Relaxed structures: Cmc21 Sr2Nb2O7(010) on Fd-3m Si(100)

4 cells of Sr2Nb2O7(010) on 6 of Si(100), with [001] along [001]; the film is strained by +2.8% and −4.9% in the plane and +1.0% along its normal. The learned potential PET-MAD placed the film on the substrate, for up to three pairs of terminations. DFT then relaxed up to 6 Å on each side of the interface, with the rest of the substrate held and the rest of the film rigid, and the same atoms of each slab alone.

The interface (12 H, 32 Nb, 112 O, 102 Si and 32 Sr atoms), relaxed in r2SCAN+rVV10:
290
Lattice="3.8403 3.8403 0 -11.5209 11.5209 0 0 0 64" pbc="T T F"
H -1.917 5.5 7.263
H 1.923 5.5 7.263
H -5.758 9.34 7.263
H -1.917 9.34 7.263
H -9.598 13.18 7.263
H -5.758 13.18 7.263
H -1.926 3.691 8.413
H 1.915 3.691 8.413
H -5.766 7.531 8.413
H -1.926 7.531 8.413
H -9.606 11.371 8.413
H -5.766 11.371 8.413
Si -1.92 2.223 8.637
Si 1.92 2.223 8.637
Si -5.761 6.063 8.637
Si -1.92 6.063 8.637
Si -9.601 9.904 8.637
Si -5.761 9.904 8.637
Si -0.001 1.895 9.928
Si -3.842 5.736 9.928
Si -0.001 5.736 9.928
Si -7.682 9.576 9.928
Si -3.842 9.576 9.928
Si -7.682 13.416 9.928
Si 0 3.818 11.284
Si -3.84 7.658 11.284
Si 0 7.658 11.284
Si -7.68 11.498 11.284
Si -3.84 11.498 11.284
Si -7.68 15.339 11.284
Si -1.92 3.842 12.64
Si 1.92 3.842 12.64
Si -5.761 7.683 12.64
Si -1.92 7.683 12.64
Si -9.601 11.523 12.64
Si -5.761 11.523 12.64
Si -1.92 1.92 13.995
Si 1.92 1.92 13.995
Si -5.76 5.76 13.995
Si -1.92 5.76 13.995
Si -9.601 9.601 13.995
Si -5.76 9.601 13.995
Si 0 1.92 15.353
Si -3.84 5.76 15.353
Si 0 5.76 15.353
Si -7.681 9.601 15.353
Si -3.84 9.601 15.353
Si -7.681 13.441 15.353
Si 0 0 16.71
Si -3.84 3.84 16.71
Si 0 3.84 16.71
Si -7.681 7.681 16.71
Si -3.84 7.681 16.71
Si -7.681 11.521 16.71
Si -1.92 3.84 18.068
Si 1.92 3.84 18.068
Si -5.76 7.681 18.068
Si -1.92 7.681 18.068
Si -9.601 11.521 18.068
Si -5.76 11.521 18.068
Si -1.92 1.92 19.426
Si 1.92 1.92 19.426
Si -5.76 5.76 19.426
Si -1.92 5.76 19.426
Si -9.601 9.601 19.426
Si -5.76 9.601 19.426
Si 0 1.92 20.784
Si -3.84 5.76 20.784
Si 0 5.76 20.784
Si -7.681 9.601 20.784
Si -3.84 9.601 20.784
Si -7.681 13.441 20.784
Si 0 0 22.141
Si -3.84 3.84 22.141
Si 0 3.84 22.141
Si -7.681 7.681 22.141
Si -3.84 7.681 22.141
Si -7.681 11.521 22.141
Si -1.92 3.84 23.499
Si 1.92 3.84 23.499
Si -5.76 7.681 23.499
Si -1.92 7.681 23.499
Si -9.601 11.521 23.499
Si -5.76 11.521 23.499
Si -1.92 1.92 24.857
Si 1.92 1.92 24.857
Si -5.76 5.76 24.857
Si -1.92 5.76 24.857
Si -9.601 9.601 24.857
Si -5.76 9.601 24.857
Si 0.002 1.882 26.156
Si -3.842 5.768 26.192
Si -7.679 9.626 26.163
Si -0.01 5.763 26.267
Si -3.835 9.595 26.276
Si -7.682 13.438 26.252
Si 0.004 3.741 27.534
Si 0.04 0.038 27.583
Si -3.893 3.907 27.608
Si -3.815 7.617 27.633
Si -7.676 7.772 27.556
Si -7.72 11.477 27.578
Si -1.925 3.785 28.878
Si 1.937 3.788 28.879
Si -5.77 7.725 28.944
Si -5.783 11.582 28.877
Si -9.598 11.517 29.035
Si -1.926 7.689 29.099
Si 1.212 5.696 29.963
Si -5.09 9.686 29.995
Si -1.194 5.637 30.141
Si -2.698 9.708 30.204
Si -6.363 13.409 30.267
Si -9.008 13.472 30.258
O 1.703 2.039 31.734
O -1.622 5.382 31.75
O -9.408 9.485 31.764
O -2.346 9.896 31.863
O -4.144 8.022 31.962
O -7.129 11.227 32.057
O 3.309 4.113 32.327
O 0.314 7.108 32.351
Sr 0.977 4.771 32.904
Sr -4.8 10.559 32.953
Nb -5.216 7.242 33.143
Sr -1.931 7.656 33.052
Nb -8.102 10.163 33.099
Nb 0.528 1.412 33.207
Nb -2.397 4.326 33.246
O -6.808 8.563 33.154
O -0.853 2.932 33.278
Sr -7.642 13.428 33.298
O -3.811 5.774 33.529
O -9.521 11.561 33.595
O 1.657 2.713 34.486
O -1.115 5.49 34.484
O -4.311 8.378 34.579
O -7.031 10.967 34.653
O -8.996 9.153 34.787
O -6.109 6.416 34.896
O -0.2 0.76 35.016
O -3.025 3.611 35.045
Sr -6.662 8.697 36.029
Sr -0.869 2.941 36.119
Nb 2.454 3.41 36.098
Sr -3.814 5.812 36.122
Nb -0.406 6.269 36.096
O -1.868 7.704 36.067
Nb -3.325 9.157 36.104
Sr -9.529 11.531 36.138
Nb -6.166 11.984 36.107
O -7.628 13.46 36.067
O 1.049 4.856 36.194
O -4.724 10.604 36.22
O 1.393 2.302 37.342
O -1.487 5.182 37.342
O -4.367 8.062 37.342
O -7.248 10.942 37.342
O 3.308 4.224 37.75
O 0.428 7.105 37.75
O -2.453 9.985 37.75
O -5.333 12.865 37.75
O -0.899 2.918 38.859
O -3.779 5.798 38.859
O -6.659 8.678 38.859
O -9.539 11.559 38.859
Sr 0.958 4.868 38.992
Sr -1.922 7.748 38.992
Sr -4.802 10.628 38.992
Sr -7.683 13.508 38.992
Nb 0.414 1.514 39.064
Nb -2.466 4.394 39.064
Nb -5.347 7.274 39.064
Nb -8.227 10.154 39.064
O 1.668 2.609 40.024
O -1.212 5.489 40.024
O -4.092 8.37 40.024
O -6.973 11.25 40.024
O -0.299 0.615 40.513
O -3.18 3.495 40.513
O -6.06 6.375 40.513
O -8.94 9.255 40.513
O 0.957 4.785 41.652
O -1.923 7.665 41.652
O -4.804 10.546 41.652
O -7.684 13.426 41.652
Nb 2.227 3.34 41.901
Nb -0.653 6.221 41.901
Nb -3.534 9.101 41.901
Nb -6.414 11.981 41.901
O 1.237 2.219 42.934
O -1.643 5.099 42.934
O -4.523 7.98 42.934
O -7.404 10.86 42.934
Sr -1.201 2.679 43.144
Sr -4.081 5.56 43.144
Sr -6.961 8.44 43.144
Sr -9.841 11.32 43.144
O 3.127 4.103 43.328
O 0.247 6.984 43.328
O -2.634 9.864 43.328
O -5.514 12.744 43.328
O -0.235 3.619 45.224
O -3.115 6.499 45.224
O -5.995 9.38 45.224
O -8.875 12.26 45.224
Sr 2.16 3.155 45.403
Sr -0.72 6.035 45.403
Sr -3.601 8.915 45.403
Sr -6.481 11.795 45.403
O 1.717 5.575 45.617
O -1.163 8.455 45.617
O -4.043 11.335 45.617
O -6.924 14.215 45.617
Nb -1.132 2.853 46.65
Nb -4.013 5.733 46.65
Nb -6.893 8.613 46.65
Nb -9.773 11.494 46.65
O 0.476 1.423 46.9
O -2.404 4.303 46.9
O -5.284 7.183 46.9
O -8.164 10.063 46.9
O 0.177 3.977 48.041
O -2.703 6.857 48.041
O -5.583 9.738 48.041
O -8.464 12.618 48.041
O -1.689 2.128 48.53
O -4.57 5.009 48.53
O -7.45 7.889 48.53
O -10.33 10.769 48.53
Nb 0.892 4.876 49.488
Nb -1.988 7.756 49.488
Nb -4.869 10.636 49.488
Nb -7.749 13.517 49.488
Sr 0.48 1.507 49.557
Sr -2.4 4.387 49.557
Sr -5.28 7.267 49.557
Sr -8.16 10.148 49.557
O 2.463 3.399 49.693
O -0.417 6.279 49.693
O -3.298 9.159 49.693
O -6.178 12.039 49.693
O -0.047 3.742 50.804
O -2.927 6.622 50.804
O -5.808 9.502 50.804
O -8.688 12.382 50.804
O 1.868 5.665 51.212
O -1.012 8.545 51.212
O -3.893 11.425 51.212
O -6.773 14.305 51.212
O 0.535 1.474 52.343
O -2.345 4.354 52.343
O -5.226 7.234 52.343
O -8.106 10.114 52.343
Nb -1.001 2.949 52.526
Sr 2.406 3.426 52.465
Nb -3.881 5.83 52.526
Sr -0.474 6.306 52.465
Nb -6.761 8.71 52.526
Sr -3.355 9.186 52.465
Nb -9.642 11.59 52.526
Sr -6.235 12.066 52.465
O 0.232 4.076 53.462
O -2.648 6.956 53.462
O -5.528 9.836 53.462
O -8.409 12.716 53.462
O -1.712 2.089 54.01
O -4.592 4.969 54.01
O -7.472 7.85 54.01
O -10.352 10.73 54.01
O 2.35 3.311 55.108
O -0.53 6.192 55.108
O -3.41 9.072 55.108
O -6.29 11.952 55.108
Nb 0.818 4.704 55.428
Nb -2.063 7.584 55.428
Nb -4.943 10.464 55.428
Nb -7.823 13.345 55.428
Sr 0.236 1.229 56.06
Sr -2.644 4.109 56.06
Sr -5.524 6.99 56.06
Sr -8.404 9.87 56.06
O -0.263 3.594 56.34
O -3.143 6.474 56.34
O -6.024 9.354 56.34
O -8.904 12.234 56.34
O 1.715 5.566 56.736
O -1.165 8.447 56.736
O -4.045 11.327 56.736
O -6.925 14.207 56.736

The strained slab of Cmc21 Sr2Nb2O7(010) alone (32 Nb, 112 O and 32 Sr atoms), relaxed in r2SCAN+rVV10:
176
Lattice="3.8403 3.8403 0 -11.5209 11.5209 0 0 0 38.4" pbc="T T F"
O 1.224 2.202 6.736
O -1.638 5.065 6.737
O -4.537 7.962 6.735
O -7.399 10.826 6.737
O 3.115 4.06 7.141
O 0.22 6.957 7.142
O -2.645 9.82 7.142
O -5.54 12.717 7.142
Sr 0.738 4.584 7.42
Sr -2.157 7.45 7.35
Sr -5.023 10.345 7.419
Sr -7.917 13.211 7.352
Nb 0.358 1.329 8.055
Nb -2.521 4.209 8.057
Nb -5.402 7.089 8.055
Nb -8.282 9.969 8.057
O -1.023 2.812 8.372
O -3.864 5.732 8.377
O -6.783 8.573 8.371
O -9.625 11.492 8.377
O 1.605 2.587 9.477
O -1.218 5.417 9.477
O -4.157 8.348 9.477
O -6.98 11.178 9.477
O -0.251 0.697 10.017
O -3.138 3.589 10.019
O -6.011 6.457 10.017
O -8.899 9.349 10.019
Sr -0.954 2.936 11.012
Nb 2.356 3.422 10.957
Sr -3.839 5.813 11.022
Nb -0.521 6.298 10.957
Sr -6.715 8.697 11.012
Nb -3.405 9.182 10.957
Sr -9.599 11.574 11.022
Nb -6.281 12.059 10.957
O -1.881 7.699 11.129
O -7.641 13.46 11.129
O 1.017 4.836 11.151
O -4.744 10.597 11.152
O 1.384 2.295 12.267
O -1.496 5.176 12.267
O -4.376 8.056 12.267
O -7.256 10.936 12.267
O 3.299 4.218 12.674
O 0.419 7.098 12.674
O -2.461 9.979 12.674
O -5.341 12.859 12.674
O -0.907 2.912 13.784
O -3.788 5.792 13.784
O -6.668 8.672 13.784
O -9.548 11.552 13.784
Sr 0.95 4.861 13.916
Sr -1.931 7.742 13.916
Sr -4.811 10.622 13.916
Sr -7.691 13.502 13.916
Nb 0.405 1.507 13.988
Nb -2.475 4.388 13.988
Nb -5.355 7.268 13.988
Nb -8.236 10.148 13.988
O 1.659 2.603 14.949
O -1.221 5.483 14.949
O -4.101 8.363 14.949
O -6.981 11.244 14.949
O -0.308 0.608 15.437
O -3.188 3.489 15.437
O -6.068 6.369 15.437
O -8.949 9.249 15.437
O 0.948 4.779 16.576
O -1.932 7.659 16.576
O -4.812 10.54 16.576
O -7.692 13.42 16.576
Nb 2.218 3.334 16.826
Nb -0.662 6.214 16.826
Nb -3.542 9.095 16.826
Nb -6.423 11.975 16.826
O 1.228 2.213 17.858
O -1.652 5.093 17.858
O -4.532 7.973 17.858
O -7.412 10.854 17.858
Sr -1.209 2.673 18.068
Sr -4.09 5.553 18.068
Sr -6.97 8.434 18.068
Sr -9.85 11.314 18.068
O 3.118 4.097 18.253
O 0.238 6.977 18.253
O -2.642 9.857 18.253
O -5.522 12.738 18.253
O -0.243 3.613 20.148
O -3.123 6.493 20.148
O -6.004 9.373 20.148
O -8.884 12.254 20.148
Sr 2.151 3.148 20.327
Sr -0.729 6.029 20.327
Sr -3.609 8.909 20.327
Sr -6.49 11.789 20.327
O 1.708 5.569 20.541
O -1.172 8.449 20.541
O -4.052 11.329 20.541
O -6.932 14.209 20.541
Nb -1.141 2.847 21.575
Nb -4.021 5.727 21.575
Nb -6.902 8.607 21.575
Nb -9.782 11.487 21.575
O 0.468 1.416 21.824
O -2.413 4.296 21.824
O -5.293 7.177 21.824
O -8.173 10.057 21.824
O 0.168 3.971 22.965
O -2.712 6.851 22.965
O -5.592 9.731 22.965
O -8.472 12.611 22.965
O -1.698 2.122 23.454
O -4.578 5.002 23.454
O -7.458 7.883 23.454
O -10.339 10.763 23.454
Nb 0.883 4.87 24.412
Nb -1.997 7.75 24.412
Nb -4.877 10.63 24.412
Nb -7.757 13.51 24.412
Sr 0.472 1.501 24.481
Sr -2.409 4.381 24.481
Sr -5.289 7.261 24.481
Sr -8.169 10.141 24.481
O 2.454 3.393 24.617
O -0.426 6.273 24.617
O -3.306 9.153 24.617
O -6.186 12.033 24.617
O -0.056 3.735 25.729
O -2.936 6.616 25.729
O -5.816 9.496 25.729
O -8.696 12.376 25.729
O 1.859 5.658 26.136
O -1.021 8.539 26.136
O -3.901 11.419 26.136
O -6.782 14.299 26.136
O 0.526 1.467 27.268
O -2.354 4.348 27.268
O -5.234 7.228 27.268
O -8.115 10.108 27.268
Nb -1.01 2.943 27.45
Sr 2.397 3.42 27.389
Nb -3.89 5.823 27.45
Sr -0.483 6.3 27.389
Nb -6.77 8.704 27.45
Sr -3.363 9.18 27.389
Nb -9.65 11.584 27.45
Sr -6.244 12.06 27.389
O 0.224 4.069 28.387
O -2.657 6.95 28.387
O -5.537 9.83 28.387
O -8.417 12.71 28.387
O -1.72 2.083 28.935
O -4.601 4.963 28.935
O -7.481 7.843 28.935
O -10.361 10.723 28.935
O 2.342 3.305 30.032
O -0.538 6.185 30.032
O -3.419 9.066 30.032
O -6.299 11.946 30.032
Nb 0.809 4.698 30.352
Nb -2.071 7.578 30.352
Nb -4.952 10.458 30.352
Nb -7.832 13.338 30.352
Sr 0.228 1.223 30.984
Sr -2.653 4.103 30.984
Sr -5.533 6.983 30.984
Sr -8.413 9.864 30.984
O -0.272 3.587 31.264
O -3.152 6.468 31.264
O -6.032 9.348 31.264
O -8.913 12.228 31.264
O 1.707 5.56 31.661
O -1.174 8.44 31.661
O -4.054 11.32 31.661
O -6.934 14.201 31.661
